Relaxed structures: amorphous SiO2/HfO2 with an oxide layer of 75% Rb and 25% Sn

Each slab has the added oxide between SiO2 below and HfO2 above. Learned potentials melted, quenched and relaxed it. DFT then relaxed only its middle, for up to 12 steps.

A slab (Hf24O103Rb6Si24Sn2), relaxed in r2SCAN:
159
Lattice="10.5 0 0 0 10.5 0 0 0 29" pbc="T T F"
O 8.537 1.519 5.027
O 7.318 6.586 5.129
O 7.627 9.33 5.063
O 8.149 4.062 5.302
O 9.685 7.836 5.259
O 0.241 3.421 5.37
O 1.026 5.926 5.533
Si 9.214 2.897 5.686
O 5.529 4.662 5.674
Si 8.112 7.9 5.693
Si 7.677 0.293 5.758
O 2.837 4.144 5.921
Si 7.079 5.138 5.863
Si 0.442 7.311 6.112
O 6.146 0.677 6.191
Si 1.261 4.443 6.171
O 1.574 8.473 6.377
Si 4.309 4.074 6.599
O 4.557 2.524 6.912
O 8.451 0.153 7.175
O 9.367 2.627 7.284
O 7.882 7.853 7.314
Si 5.653 1.527 7.51
O 7.405 5.312 7.455
O 10.353 6.924 7.562
O 3.285 7.091 7.675
O 0.984 4.418 7.79
Si 2.449 8.462 7.761
Si 8.473 1.536 8.044
O 4.376 4.827 8.034
O 7.002 2.208 8.113
O 3.362 9.729 8.109
Si 7.291 6.694 8.303
O 5.745 7.101 8.451
Si 4.351 6.326 8.61
O 5.225 0.676 8.806
Si 10.462 7.814 8.954
O 1.438 8.434 9.004
O 1.166 2.054 9.23
Si 1.177 3.651 9.204
O 9.435 9.03 9.269
O 8.983 1.167 9.52
Si 4.061 10.275 9.466
O 7.867 6.39 9.768
O 2.566 4.09 9.941
O 10.468 4.209 10.144
O 3.726 6.354 10.105
O 10.398 6.88 10.233
O 3.094 0.735 10.303
Si 9.526 10.326 10.25
O 4.646 9.179 10.497
O 0.546 0.033 10.736
Si 1.607 1.294 10.659
Si 2.936 5.245 11.001
Si 0.037 5.529 11.056
Si 7.829 6.276 11.395
O 8.606 10.177 11.558
O 1.521 5.677 11.73
O 6.521 5.502 11.922
O 9.164 5.464 11.927
O 1.609 2.166 11.956
O 7.9 7.737 11.979
O 3.998 4.878 12.159
Si 4.731 9.037 12.163
Rb 4.57 1.987 12.44
O 4.805 7.433 12.495
Si 7.758 9.228 12.549
O 6.214 9.67 12.54
Si 5.16 5.891 12.774
Rb 9.535 2.67 12.916
O 3.653 9.826 12.962
Rb 1.167 8.682 13.218
O 8.424 9.208 13.999
O 5.318 5.5 14.293
O 7.989 1.236 14.723
Rb 1.944 2.16 14.924
O 10.477 0.07 15.012
Si 8.831 10.445 15.066
O 0.663 4.464 15.405
O 0.542 7.771 15.908
Rb 5.622 10.367 15.966
Sn 4.935 5.594 16.25
O 4.153 3.766 16.445
Sn 1.076 5.948 16.497
O 6.802 6.319 16.549
O 8.622 9.736 16.547
O 3.213 6.661 16.575
O 2.237 0.112 16.778
Rb 8.712 3.248 16.804
Hf 0.462 9.603 16.794
Hf 8.139 7.115 17.773
O 9.933 5.88 17.911
O 10.162 0.825 18.01
O 7.204 1.358 18.103
O 4.492 1.617 18.259
Hf 3.499 3.473 18.342
O 4.705 5.406 18.349
O 1.81 8.598 18.279
O 1.957 5.078 18.363
O 9.755 8.644 18.389
O 7.037 8.723 18.36
O 4.316 8.865 18.372
Hf 3.053 0.095 18.579
Hf 8.359 10.348 18.581
Hf 3.237 7.084 18.683
O 2.023 2.186 18.77
O 7.397 6.305 19.333
Hf 5.995 1.7 19.711
Hf 0.406 1.578 19.788
O 6.954 3.457 19.804
Hf 0.34 5.404 19.766
Hf 5.963 5.111 19.947
Hf 0.548 8.627 19.933
Hf 5.7 8.912 19.88
O 1.68 10.443 20.04
O 1.798 6.917 20.118
O 10.171 3.498 20.152
O 4.37 3.552 20.208
O 7.004 10.47 20.199
O 4.466 0.016 20.311
O 4.642 7.062 20.293
O 9.64 10.455 20.346
O 9.771 6.984 20.41
O 0.41 1.733 21.992
O 5.657 1.738 21.972
O 0.408 5.238 21.995
O 5.655 5.242 21.974
O 0.409 8.74 21.994
O 5.655 8.749 21.97
O 3.128 1.74 22.176
O 8.382 1.735 22.18
O 3.126 5.242 22.172
O 8.383 5.239 22.182
O 3.126 8.741 22.174
O 8.382 8.738 22.178
Hf 4.244 3.491 22.455
Hf 9.497 3.486 22.477
Hf 4.243 6.993 22.453
Hf 9.498 6.989 22.477
Hf 4.245 10.491 22.454
Hf 9.5 10.487 22.474
Hf 1.664 1.737 23.574
Hf 6.905 1.736 23.561
Hf 1.665 5.239 23.575
Hf 6.905 5.239 23.561
Hf 1.664 8.739 23.575
Hf 6.906 8.74 23.559
O 5.612 3.493 23.928
O 5.613 6.998 23.924
O 5.613 10.495 23.931
O 0.367 3.488 23.951
O 2.812 3.49 23.989
O 8.052 3.486 23.992
O 0.369 6.99 23.952
O 2.813 6.989 23.991
O 8.053 6.989 23.994
O 0.369 10.491 23.951
O 2.813 10.488 23.992
O 8.055 10.486 23.993

A slab (Hf24O103Rb6Si24Sn2), relaxed in r2SCAN:
159
Lattice="10.5 0 0 0 10.5 0 0 0 29" pbc="T T F"
O 0.289 7.352 5.055
O 8.168 8.371 5.054
O 7.539 0.433 5.214
O 5.524 9.154 5.185
O 8.546 5.795 5.263
O 2.95 8.216 5.26
O 7.878 3.098 5.589
Si 9.219 7.242 5.588
Si 7.068 9.426 5.655
O 3.415 0.221 5.916
Si 4.06 9.236 5.915
O 9.895 1.526 5.982
O 10.325 4.081 5.96
Si 1.636 7.568 5.982
Si 8.265 1.59 6.091
O 1.94 2.366 6.109
Si 8.732 4.411 6.082
Si 0.412 2.685 6.525
O 2.099 6.208 6.754
Si 2.875 1.327 6.96
O 9.375 7.399 7.206
O 1.203 8.597 7.171
O 7.112 9.356 7.287
O 4.313 8.902 7.466
O 4.19 2.051 7.605
O 8.316 4.594 7.626
O 7.849 1.303 7.669
O 9.588 9.929 7.919
Si 10.303 8.498 7.969
O 1.874 0.763 8.15
O 0.317 2.795 8.154
O 5.764 4.244 8.155
O 3.12 4.274 8.18
Si 2.657 5.803 8.229
Si 8.041 10.284 8.255
Si 4.426 3.384 8.508
O 3.954 6.67 8.685
Si 7.246 4.475 8.817
Si 4.177 8.261 8.928
Si 0.916 1.641 9.147
O 1.52 5.959 9.354
O 10.389 8.034 9.495
O 7.449 5.814 9.77
O 5.519 8.556 9.788
O 2.911 8.76 9.772
O 7.527 10.201 9.757
O 7.521 3.249 9.854
O 10.212 0.953 10.01
O 4.507 3.066 10.089
O 1.944 2.081 10.325
Si 0.603 6.853 10.332
O 5.184 0.575 10.645
Si 6.183 9.795 10.596
O 9.976 5.807 10.873
Si 8.386 5.971 11.12
Si 4.826 2.016 11.282
Si 2.668 8.645 11.414
Si 7.568 3.141 11.477
O 1.404 7.552 11.536
Si 9.798 0.921 11.605
Si 2.093 1.25 11.739
O 2.136 10.159 11.704
O 8.159 7.386 11.837
O 8.679 2.068 11.89
O 6.102 2.693 12.049
O 7.922 4.66 12.031
Rb 5.104 5.984 12.022
O 9.309 9.938 11.989
O 6.708 9.462 12.067
O 3.523 1.874 12.267
O 3.858 8.17 12.279
O 0.62 1.478 12.436
Si 8.157 8.899 12.572
Rb 0.161 3.839 13.902
O 8.283 8.722 14.119
O 7.997 1.27 15.032
O 2.029 2.414 15.458
Rb 1.423 7.557 15.773
Sn 8.368 9.974 15.798
Rb 4.833 1.583 15.875
Rb 6.743 6.715 16.045
O 9.884 3.592 16.409
O 6.605 9.428 16.427
O 9.879 8.935 16.474
O 6.934 3.959 16.559
Hf 8.153 2.475 16.688
Sn 0.799 2.056 16.872
O 9.707 0.889 17.112
Rb 3.049 4.468 17.532
O 7.307 1.084 17.986
O 0.93 5.998 18.021
O 1.619 0.631 18.177
O 5.06 3.082 18.246
O 5.191 5.83 18.175
O 4.59 8.407 18.158
O 1.441 8.547 18.237
O 8.27 5.989 18.291
O 4.611 0.443 18.367
Hf 9.938 4.792 18.422
Hf 6.282 9.663 18.448
Hf 10.198 9.598 18.452
O 0.733 3.12 18.615
O 8.264 9.03 18.618
O 8.493 3.266 18.705
Hf 6.495 4.381 18.657
Hf 3.086 9.588 18.797
Hf 4.781 1.907 19.822
Hf 4.734 6.913 19.792
Hf 1.369 6.958 19.817
Hf 8.018 1.64 19.868
Hf 8.19 7.267 19.881
O 6.382 8.183 19.946
Hf 1.507 1.799 19.961
O 3.065 2.896 20.043
O 10.113 8.128 19.972
O 9.973 0.639 20.061
O 2.996 5.713 20.246
O 3.037 8.193 20.201
O 6.486 0.342 20.293
O 6.524 2.95 20.266
O 10.11 5.478 20.29
O 6.553 5.675 20.343
O 2.956 0.355 20.376
O 1.262 1.527 21.973
O 4.759 1.524 21.972
O 8.262 1.522 21.972
O 1.255 6.776 21.968
O 4.762 6.773 21.97
O 8.264 6.773 21.97
O 1.26 4.249 22.163
O 4.762 4.247 22.163
O 8.261 4.244 22.159
O 1.262 9.501 22.164
O 4.761 9.497 22.162
O 8.262 9.497 22.161
Hf 3.012 0.118 22.456
Hf 6.512 0.115 22.454
Hf 10.012 0.117 22.455
Hf 3.011 5.365 22.451
Hf 6.513 5.364 22.452
Hf 10.01 5.367 22.452
Hf 1.261 2.782 23.556
Hf 4.761 2.78 23.555
Hf 8.261 2.78 23.554
Hf 1.26 8.03 23.552
Hf 4.761 8.03 23.552
Hf 8.261 8.029 23.553
O 3.012 1.49 23.928
O 6.511 1.488 23.924
O 10.011 1.489 23.927
O 3.007 6.74 23.919
O 6.513 6.738 23.922
O 10.011 6.738 23.926
O 3.01 3.932 23.981
O 6.513 3.931 23.982
O 10.009 3.931 23.981
O 3.012 9.18 23.981
O 6.51 9.179 23.981
O 10.01 9.181 23.982

A slab (Hf24O103Rb6Si24Sn2), relaxed in r2SCAN:
159
Lattice="10.5 0 0 0 10.5 0 0 0 30" pbc="T T F"
O 8.62 4.161 5.467
O 0.747 5.16 5.625
O 5.714 4.137 5.659
O 2.702 7.331 5.752
O 5.277 7.773 5.939
O 3.892 2.138 6.087
Si 7.195 4.681 6.137
O 7.341 6.293 6.076
Si 10.064 4.243 6.286
Si 2.022 5.938 6.341
O 3.81 9.864 6.264
O 3.202 4.806 6.375
Si 4.367 3.67 6.509
Si 3.845 8.242 6.506
O 0.061 2.708 6.635
O 7.486 8.92 6.725
Si 6.628 7.547 6.792
O 9.301 0.423 6.905
Si 3.911 0.792 7.045
O 9.757 8.275 7.638
Si 8.727 9.537 7.556
O 7.202 4.192 7.675
O 9.688 4.899 7.738
O 1.394 6.51 7.724
Si 9.943 1.676 7.76
O 5.21 1.019 8.041
O 2.667 0.768 8.055
O 4.679 3.568 8.099
O 3.847 7.892 8.11
O 6.277 7.185 8.359
Si 0.535 7.675 8.445
Si 8.517 4.153 8.595
O 8.979 2.593 8.711
O 1.433 8.998 8.688
O 0.371 0.977 8.891
Si 5.148 2.332 9.027
O 8.257 10.079 9.006
Si 1.675 0.043 9.092
Si 4.896 7.31 9.217
Rb 1.786 3.553 9.757
O 6.459 2.723 9.905
O 8.274 5.039 9.885
O 0.094 7.029 9.859
O 4.099 1.842 10.129
O 4.31 6.052 10.057
O 5.055 8.517 10.281
O 2.148 0.229 10.601
Si 8.313 10.02 10.624
O 7.607 8.578 10.876
O 7.614 0.848 11.29
O 1.974 5.821 11.306
Si 0.52 6.536 11.347
O 9.759 9.847 11.333
Si 3.352 1.053 11.372
Si 6.927 2.345 11.448
Si 8.405 5.03 11.492
Si 3.603 5.984 11.578
O 9.973 5.358 11.812
Si 4.689 8.742 11.848
O 8.036 3.502 11.901
O 4.228 10.282 11.97
O 2.78 2.343 12.129
O 7.478 6.214 12.12
O 3.673 7.511 12.212
Si 7.426 7.845 12.303
O 4.171 4.783 12.419
O 0.502 7.755 12.379
O 5.82 2.333 12.584
O 5.98 8.401 12.822
Si 10.08 9.074 12.793
O 8.61 8.389 13.249
Sn 4.223 3.024 13.672
O 0.174 10.006 13.864
Rb 0.754 2.012 14.079
O 3.53 1.247 14.154
Rb 7.52 0.436 14.633
Rb 2.098 6.917 14.8
O 3.804 4.425 15.082
O 2.685 9.551 15.567
O 5.301 2.118 15.796
Hf 3.587 0.855 16.118
O 10.383 8.061 16.11
O 2.455 2.564 16.33
O 10.176 0.753 16.426
Sn 0.943 9.755 16.494
Si 3.266 3.937 16.584
O 7.81 1.629 16.944
Rb 5.421 7.565 16.872
O 2.221 5.076 17.137
Rb 9.942 3.753 17.157
O 4.967 0.292 17.559
Hf 6.036 2.055 17.698
O 8.036 6.064 17.659
Hf 9.263 7.629 17.727
O 2.329 0.379 17.784
O 4.417 3.723 17.752
O 7.903 9.173 17.975
Hf 9.032 0.554 18.141
O 0.03 9.463 18.365
O 0.429 6.928 18.654
O 3.768 8.634 18.712
O 7.103 3.589 18.808
Hf 2.021 5.809 19.079
Hf 3.639 0.086 19.241
O 3.997 5.927 19.17
O 9.657 2.072 19.26
O 7.281 0.892 19.406
O 4.579 1.917 19.58
Hf 7.499 5.701 19.588
O 6.23 7.324 19.786
O 8.773 7.449 19.831
Hf 4.205 3.837 19.904
Hf 7.38 9.101 20.011
Hf 0.543 8.566 20.135
Hf 8.074 2.631 20.232
O 2.263 4.308 20.336
Hf 4.26 7.687 20.293
O 8.882 4.591 20.516
O 2.162 7.258 20.49
O 5.423 9.664 20.538
O 2.079 9.934 20.507
O 5.806 4.747 20.627
O 9.232 9.858 20.569
O 0.418 3.338 22.192
O 3.917 3.344 22.19
O 7.425 3.338 22.192
O 0.421 8.588 22.2
O 3.92 8.592 22.198
O 7.429 8.587 22.201
O 0.417 0.616 22.395
O 3.919 0.618 22.389
O 7.421 0.614 22.394
O 0.42 5.866 22.393
O 3.921 5.87 22.385
O 7.422 5.867 22.39
Hf 2.171 4.756 22.674
Hf 5.67 4.757 22.673
Hf 9.171 4.753 22.678
Hf 2.167 10.004 22.682
Hf 5.669 10.005 22.682
Hf 9.171 10.002 22.686
Hf 0.418 2.093 23.78
Hf 3.918 2.093 23.774
Hf 7.419 2.091 23.778
Hf 0.421 7.339 23.784
Hf 3.922 7.34 23.78
Hf 7.424 7.338 23.783
O 2.168 3.388 24.148
O 5.667 3.387 24.144
O 2.169 0.947 24.204
O 5.667 0.947 24.202
O 9.167 0.945 24.208
O 9.168 3.387 24.154
O 2.174 6.193 24.201
O 5.671 6.194 24.201
O 9.17 6.192 24.206
O 2.169 8.636 24.156
O 5.672 8.636 24.154
O 9.174 8.634 24.163

A slab (Hf24O103Rb6Si24Sn2), relaxed in r2SCAN:
159
Lattice="10.5 0 0 0 10.5 0 0 0 29" pbc="T T F"
O 6.755 5.609 5.106
O 3.919 6.022 5.096
O 9.316 6.219 5.113
O 10.026 8.776 5.112
O 8.464 3.611 5.28
O 1.366 6.71 5.279
O 8.96 0.891 5.495
Si 8.218 5.173 5.679
Si 10.4 7.28 5.68
O 2.693 2.35 5.793
O 5.055 3.831 5.847
Si 5.292 5.45 5.779
O 0.951 0.298 5.96
Si 9.948 10.167 5.963
Si 2.692 6.386 6.13
Si 8.991 2.382 6.199
O 4.995 1.237 6.487
Si 4.161 2.634 6.465
O 0.071 2.704 6.472
Si 1.38 1.749 6.558
O 3.12 7.67 7.024
O 5.401 6.365 7.146
O 5.299 9.043 7.098
O 2.547 5.173 7.223
O 8.339 5.241 7.298
O 10.437 7.407 7.311
O 9.418 9.768 7.461
Si 5.199 0.071 7.613
O 8.08 2.36 7.553
Si 4.609 7.704 7.681
O 3.86 3.095 7.987
O 1.715 1.569 8.122
O 6.625 0.3 8.321
Si 9.597 8.398 8.311
O 3.906 0.121 8.592
Si 3.162 4.442 8.551
O 8.208 7.57 8.58
Si 8.342 5.941 8.739
Si 7.518 1.558 8.869
Si 2.428 0.48 9.12
O 4.415 5.165 9.326
O 4.551 7.713 9.319
O 1.792 9.493 9.469
O 9.784 5.79 9.558
O 7.242 5.274 9.674
O 8.724 1.103 9.839
O 6.521 2.462 9.835
O 2.086 4.307 9.751
O 9.913 8.949 9.759
Si 4.485 6.433 10.326
O 2.325 1.318 10.491
Si 0.735 8.978 10.651
Si 10.114 6.152 11.111
O 3.13 6.272 11.24
Si 2.229 4.868 11.288
Si 7.123 5.554 11.264
O 5.795 6.527 11.33
O 0.547 7.496 11.328
Si 8.944 0.919 11.48
Si 6.422 2.63 11.455
Si 1.407 1.068 11.802
O 10.415 1.705 11.767
O 0.674 5.087 11.765
O 8.585 6.132 11.806
O 1.172 9.937 11.884
O 6.702 4.171 11.97
O 7.655 1.793 12.116
O 4.978 2.195 12.064
O 8.918 9.974 12.064
O 3.002 3.901 12.311
Rb 6.364 9.271 12.612
O 2.419 1.51 12.973
Si 3.679 2.577 13.04
Rb 2.231 9.02 14.172
O 4.125 2.764 14.523
O 4.72 10.426 14.849
O 6.363 7.904 14.913
Rb 7.171 2.387 14.977
Rb 9.126 8.12 15.285
Rb 5.312 5.424 15.414
O 2 0.881 15.653
Sn 5.098 8.84 16.031
Hf 3.957 1.209 16.245
Rb 1.948 4.704 16.209
O 3.485 7.63 16.19
O 9.138 0.921 16.25
Sn 0.493 0.916 16.862
O 8.198 6.296 17.09
O 5.854 1.272 17.228
O 6.054 3.79 17.276
O 0.701 7.001 17.428
O 3.775 9.954 17.414
O 3.449 2.69 17.481
O 6.268 9.256 17.641
O 0.728 2.633 17.84
O 0.963 9.732 17.82
Hf 7.79 0.69 17.921
Hf 2.436 8.098 17.91
O 8.746 9.37 17.89
Hf 7.547 4.713 18.134
O 8.261 2.699 18.187
O 5.968 6.296 18.309
Hf 7.568 7.76 18.369
O 2.701 6.146 18.604
Hf 5.496 2.688 18.959
O 9.411 4.747 19.133
Hf 0.384 6.179 19.233
Hf 2.544 2.644 19.273
Hf 5.034 9.879 19.321
O 9.331 0.797 19.352
O 3.937 8.173 19.368
Hf 10.19 9.406 19.417
Hf 9.97 2.774 19.464
O 9.269 7.568 19.525
O 4.054 1.217 19.551
O 4.04 4.069 19.597
Hf 4.464 6.079 19.553
O 6.603 0.887 19.698
O 1.262 8.052 19.845
O 1.273 1.224 19.922
O 1.253 4.234 19.858
O 6.626 4.255 19.881
O 6.519 8.273 19.966
O 0.049 2.724 21.5
O 5.299 2.718 21.501
O 0.052 6.216 21.502
O 5.301 6.223 21.504
O 0.045 9.723 21.498
O 5.295 9.718 21.501
O 2.574 2.718 21.697
O 7.824 2.719 21.695
O 2.579 6.217 21.695
O 7.826 6.216 21.697
O 2.57 9.717 21.694
O 7.82 9.719 21.698
Hf 1.456 0.968 21.982
Hf 6.706 0.969 21.985
Hf 1.458 4.469 21.985
Hf 6.71 4.468 21.985
Hf 1.459 7.966 21.981
Hf 6.707 7.967 21.986
Hf 4.042 2.716 23.085
Hf 9.293 2.719 23.084
Hf 4.045 6.217 23.086
Hf 9.295 6.217 23.085
Hf 4.041 9.716 23.084
Hf 9.291 9.719 23.083
O 0.085 7.97 23.449
O 0.083 0.971 23.451
O 2.892 0.966 23.511
O 5.333 0.967 23.453
O 8.143 0.97 23.512
O 0.087 4.468 23.457
O 2.895 4.468 23.515
O 5.336 4.465 23.454
O 8.146 4.468 23.514
O 2.894 7.966 23.511
O 5.336 7.969 23.459
O 8.145 7.967 23.512

A slab (Hf24O103Rb6Si24Sn2), relaxed in r2SCAN:
159
Lattice="10.5 0 0 0 10.5 0 0 0 29" pbc="T T F"
O 10.09 9.16 5.04
O 9.346 1.275 5.124
O 10.116 6.56 5.109
O 9.196 4.045 5.255
O 2.081 8.043 5.349
Si 0.441 7.893 5.621
O 7.469 5.895 5.79
Si 9.2 10.285 5.816
Si 9.087 5.543 5.901
O 4.703 9.292 5.939
O 7.614 9.796 5.912
Si 9.341 2.633 6.045
O 5.853 1.203 6.106
O 4.55 5.86 6.096
Si 3.198 8.731 6.421
Si 6.062 10.117 6.451
O 5.995 3.833 6.567
Si 6.083 5.442 6.563
O 0.166 2.857 6.947
Si 6.465 2.39 7.049
O 8.076 2.392 7.024
O 2.293 9.936 7.016
O 10.027 10.475 7.221
Si 3.392 6.002 7.297
O 0.282 7.858 7.263
O 1.754 5.787 7.364
O 9.614 5.577 7.477
O 3.493 7.612 7.574
Si 1.002 10.329 7.915
O 6.267 6.156 8.006
Si 0.398 6.431 8.073
O 6.15 9.936 8.068
O 3.85 4.76 8.267
O 1.461 1.271 8.496
Si 0.568 2.601 8.489
O 6.029 2.026 8.567
Rb 8.618 8.658 8.945
O 1.577 3.679 9.077
Si 6.312 0.576 9.286
O 0.717 9.59 9.318
O 9.722 2.5 9.406
Si 2.964 4.304 9.611
Si 6.327 6.033 9.611
O 0.23 6.617 9.632
O 7.89 0.592 9.794
O 6.346 4.508 10.138
O 5.135 6.939 10.193
O 7.696 6.656 10.286
O 5.346 0.097 10.433
O 2.413 5.557 10.424
O 2.339 8.025 10.358
Si 8.872 1.708 10.559
Si 1.637 9.445 10.669
O 3.786 3.576 10.771
Si 1.454 6.752 10.757
O 2.772 0.03 10.917
O 7.741 2.603 11.301
Si 6.845 3.894 11.577
O 9.908 1.2 11.655
Si 4.242 10.309 11.66
Si 4.921 7.217 11.808
Si 7.776 6.57 11.937
O 0.591 9.247 11.877
O 4.324 8.683 12.013
O 0.85 6.82 12.205
Si 4.048 4.203 12.328
O 7.835 4.985 12.284
O 4.216 5.874 12.351
O 5.6 3.639 12.549
O 6.423 7.256 12.49
O 9.035 7.241 12.565
O 4.536 0.707 12.874
Si 10.385 8.132 12.953
Rb 0.315 4.369 13.304
O 2.995 3.803 13.404
Sn 10.38 0.566 13.542
O 9.332 9.424 13.501
Rb 6.959 0.422 13.759
O 1.67 0.051 14.117
O 0.487 7.786 14.449
O 9.674 2.147 14.469
Rb 3.796 1.784 15.118
O 3.317 7.739 15.139
Sn 1.764 8.986 15.389
Rb 8.351 7.651 15.546
Rb 3.07 5.088 16.001
O 6.13 9.43 15.992
O 10.281 0.126 16.256
O 7.528 1.209 16.304
Hf 9.378 2.027 16.481
Hf 4.732 8.126 16.46
O 3.137 9.934 16.491
O 5.95 6.527 16.564
O 0.598 3.008 17.197
O 1.092 8.43 17.387
O 8.185 3.541 17.626
Hf 6.843 10.472 17.649
O 5.141 4.077 17.694
Hf 6.807 5.236 17.893
O 8.299 9.079 17.965
O 3.923 1.615 18.145
O 8.553 6.308 18.123
Hf 10.252 9.971 18.126
O 3.574 7.194 18.201
O 5.002 9.388 18.21
Hf 3.084 10.435 18.374
O 9.081 1.101 18.459
O 1.25 5.595 18.516
O 1.274 0.529 18.769
Hf 1.172 3.684 18.93
O 6.467 1.496 19.049
Hf 1.622 7.412 19.014
Hf 4.878 2.948 19.226
Hf 8.186 2.64 19.422
O 6.341 6.575 19.355
Hf 8.226 7.669 19.453
Hf 4.924 7.93 19.619
O 10.223 8.425 19.683
O 3.045 3.685 19.82
O 9.973 3.625 19.906
O 6.665 3.976 19.855
O 3.003 8.922 19.911
O 6.658 9.002 19.97
O 1.323 0.261 21.524
O 4.835 0.255 21.529
O 8.335 0.26 21.526
O 1.318 5.508 21.521
O 4.834 5.505 21.523
O 8.322 5.511 21.524
O 1.323 2.985 21.715
O 4.826 2.979 21.713
O 8.324 2.984 21.717
O 1.329 8.235 21.711
O 4.831 8.232 21.716
O 8.33 8.233 21.721
Hf 3.075 4.098 22.002
Hf 6.575 4.102 22.007
Hf 10.073 4.103 22.005
Hf 3.08 9.351 22.008
Hf 6.582 9.351 22.01
Hf 10.079 9.355 22.008
Hf 1.324 1.518 23.106
Hf 4.827 1.517 23.108
Hf 8.327 1.517 23.108
Hf 1.326 6.768 23.101
Hf 4.829 6.765 23.105
Hf 8.328 6.765 23.109
O 3.077 0.226 23.475
O 6.583 0.227 23.479
O 10.08 0.227 23.482
O 3.076 2.667 23.533
O 6.573 2.668 23.536
O 10.074 2.669 23.535
O 3.076 5.475 23.467
O 6.577 5.475 23.481
O 10.073 5.477 23.477
O 3.077 7.915 23.533
O 6.577 7.917 23.538
O 10.082 7.918 23.535

A slab (Hf24O103Rb6Si24Sn2), relaxed in r2SCAN:
159
Lattice="10.5 0 0 0 10.5 0 0 0 29" pbc="T T F"
O 8.869 8.301 5.081
O 10.175 5.834 5.202
O 0.759 0.532 5.338
O 6.502 7.397 5.328
O 6.655 10.052 5.331
O 0.396 3.266 5.384
O 6.299 2.237 5.467
O 8.28 4 5.482
O 0.887 8.255 5.643
Si 7.415 8.677 5.725
Si 10.03 7.358 5.769
Si 9.808 4.388 5.877
O 5.803 4.938 5.88
Si 6.811 3.659 6.074
Si 0.844 1.93 6.189
Si 6.358 0.833 6.312
Si 0.954 9.727 6.324
Si 6.037 6.415 6.523
O 2.39 1.992 6.752
O 4.859 0.7 7.028
O 2.43 9.941 6.992
O 7.738 0.859 7.211
O 4.779 7.23 7.165
O 9.678 7.114 7.332
O 10.159 9.803 7.346
O 10.222 1.77 7.389
O 7.6 8.695 7.368
Si 3.263 0.778 7.462
O 9.866 4.404 7.491
O 6.827 3.411 7.67
O 7.197 6.24 7.682
Si 9.21 0.554 7.858
Si 8.287 7.394 8.1
O 2.878 5.903 8.232
O 4.265 3.652 8.489
Si 3.914 7.117 8.508
Si 5.816 3.422 8.892
O 1.543 3.894 8.902
O 3.226 1.034 9.048
Si 10.414 4.003 9.005
Si 2.995 4.506 9.012
O 2.984 8.31 9.098
O 8.922 0.353 9.437
O 6.011 2.027 9.665
O 8.456 7.639 9.664
O 4.972 6.893 9.762
O 6.17 4.616 9.904
O 9.771 5.263 9.857
O 10.133 2.804 10.077
O 0.537 8.228 10.181
O 3.569 4.851 10.519
Si 2.148 8.431 10.516
Si 2.887 0.968 10.615
Si 5.06 5.543 10.63
Si 9.579 7.958 10.779
O 2.239 10.034 10.922
Si 8.641 0.309 11.024
O 1.843 2.085 11.131
Si 5.871 1.63 11.213
O 4.342 1.068 11.43
O 7.07 0.553 11.472
Si 9.451 5.156 11.451
O 9.013 9.291 11.543
Si 0.299 2.498 11.714
O 2.569 7.639 11.798
O 9.599 1.289 11.881
O 8.008 4.647 11.949
O 9.598 6.749 11.903
O 0.034 4.161 12.137
O 6.039 2.889 12.225
O 5.533 5.553 12.179
Si 6.604 4.373 12.736
Rb 2.844 4.459 12.99
Rb 0.775 9.643 13.221
O 0.852 2.048 13.315
Rb 4.34 9.209 13.494
O 6.667 4.357 14.292
Rb 8.259 1.977 14.558
Rb 0.533 6.708 14.614
Rb 6.065 6.907 14.924
O 2.966 0.373 15.07
O 3.054 5.948 15.119
O 6.035 0.371 15.177
Hf 1.302 1.762 15.238
O 3.011 3.06 15.339
O 10.305 0.334 15.398
Hf 4.605 1.667 15.486
O 0.598 3.154 16.582
Hf 3.019 4.818 16.604
O 1.193 8.618 16.729
O 5.287 3.092 16.763
O 4.685 8.66 16.766
O 8.165 8.757 16.826
Sn 2.921 9.759 17.012
O 8.17 0.728 17.12
O 8.244 3.445 17.083
O 1.147 5.737 17.124
O 8.237 5.946 17.082
O 4.484 0.701 17.233
O 1.52 0.751 17.177
O 4.836 5.74 17.168
Hf 6.479 10.014 17.227
Sn 9.939 9.993 17.186
Hf 6.572 4.622 17.518
Hf 9.909 4.628 17.54
O 2.96 3.322 18.298
Hf 1.253 7.306 18.529
Hf 4.667 7.327 18.534
Hf 8.209 7.431 18.515
Hf 1.308 2.144 18.624
Hf 8.23 2.078 18.616
O 9.989 8.525 18.629
Hf 4.638 2.18 18.673
O 6.422 8.518 18.653
O 2.943 8.577 18.662
O 10.003 0.776 18.934
O 6.426 0.767 18.96
O 6.47 3.325 19.005
O 10.027 3.315 18.987
O 2.972 6.114 19.021
O 6.521 6.035 19.055
O 9.958 6.05 19.059
O 2.983 0.947 19.198
O 1.221 1.967 20.706
O 4.724 1.962 20.706
O 8.229 1.966 20.71
O 1.225 7.217 20.718
O 4.727 7.212 20.715
O 8.232 7.215 20.714
O 1.228 4.69 20.914
O 4.724 4.686 20.904
O 8.229 4.689 20.909
O 1.228 9.937 20.906
O 4.729 9.935 20.9
O 8.233 9.938 20.904
Hf 2.979 0.552 21.186
Hf 6.481 0.553 21.189
Hf 9.98 0.556 21.192
Hf 2.977 5.804 21.201
Hf 6.477 5.803 21.195
Hf 9.979 5.806 21.202
Hf 1.226 3.215 22.296
Hf 4.725 3.215 22.291
Hf 8.227 3.217 22.296
Hf 1.229 8.471 22.301
Hf 4.73 8.469 22.296
Hf 8.231 8.469 22.297
O 2.974 1.921 22.657
O 6.476 1.922 22.662
O 9.977 1.924 22.667
O 2.978 4.363 22.729
O 6.473 4.363 22.719
O 9.976 4.366 22.728
O 2.979 7.176 22.672
O 6.482 7.173 22.667
O 9.978 7.176 22.676
O 2.982 9.618 22.719
O 6.48 9.615 22.717
O 9.98 9.62 22.724
